Relaxed point defects in Ta2Al4C5 (R-3m)

Each is one defect in a periodic cell, named by the atoms that it adds and removes. Nearby atoms may have rearranged, and its site needn't be the most stable one. Unless it was free, the lattice is the bulk crystal's, which may come from another functional.

One interstitial P atom (Al28C35PTa14), relaxed in r2SCAN with the lattice free:
78
Lattice="-8.1678 -2.8294 0 14.702 -2.8294 0 24.5033 -4.7157 13.4752" pbc="T T T"
C -4.902 -2.822 0.033
C -1.626 -2.829 0.046
C 1.627 -2.84 0.033
C 4.912 -2.836 0.033
C 8.169 -2.833 0.035
C 11.436 -2.84 0.046
C 14.697 -2.829 0.046
Ta 0.014 -3.775 1.202
Ta 3.264 -3.774 1.206
Ta 6.528 -3.765 1.202
Ta 9.797 -3.787 1.202
Ta 13.07 -3.776 1.211
Ta 4.902 -0.951 1.206
Ta 1.639 -0.944 1.206
C 1.627 -4.701 2.647
C 8.188 -4.721 2.647
C 3.268 -1.889 2.635
C 6.524 -1.905 2.647
C 4.899 -4.72 2.688
C 11.439 -4.721 2.688
C 14.704 -4.716 2.688
Al 9.806 -5.691 3.485
Al 13.073 -5.701 3.453
Al 6.568 -5.639 3.453
Al 16.361 -5.644 3.485
Al 4.875 -2.821 3.486
Al 8.169 -2.833 3.462
Al 11.4 -2.816 3.453
C 13.072 -5.709 5.433
C 6.575 -5.637 5.433
C 8.169 -2.833 5.411
C 11.394 -2.811 5.433
C 9.851 -5.677 5.457
C 19.567 -5.696 5.457
C 16.326 -5.613 5.457
Al 4.9 -4.74 5.53
Al 11.455 -4.71 5.53
Al 14.686 -4.706 5.53
Al 16.272 -7.485 5.664
Al 21.215 -4.806 5.664
Al 8.256 -4.694 5.664
Al 17.97 -4.719 5.81
Al 13.063 -5.857 7.447
Al 6.708 -5.57 7.447
Al 25.972 -5.558 7.447
Al 19.572 -5.759 7.639
Al 22.871 -5.662 7.636
Al 9.903 -5.641 7.639
Al 16.268 -5.586 7.639
C 16.272 -7.46 8.023
C 22.98 -7.536 8.023
C 21.194 -4.819 8.023
C 17.97 -4.719 8.011
C 19.61 -7.728 8.061
C 11.589 -4.623 8.061
C 14.544 -4.634 8.061
P 27.772 -6.605 8.634
Al 16.327 -7.533 9.999
Al 22.89 -7.547 9.999
Al 17.97 -4.719 9.992
Al 21.229 -4.735 9.999
Al 19.606 -7.556 10.145
Al 26.144 -7.542 10.145
Al 29.397 -7.546 10.145
C 21.277 -8.47 10.937
C 24.509 -8.497 10.888
C 27.77 -8.536 10.936
C 16.339 -5.655 10.888
C 19.597 -5.663 10.888
C 22.871 -5.662 10.889
C 26.1 -5.638 10.937
Ta 29.394 -9.458 12.341
Ta 17.942 -6.603 12.336
Ta 21.263 -6.603 12.341
Ta 24.49 -6.584 12.341
Ta 31.055 -6.582 12.336
Ta 34.318 -6.631 12.336
Ta 27.772 -6.605 12.398
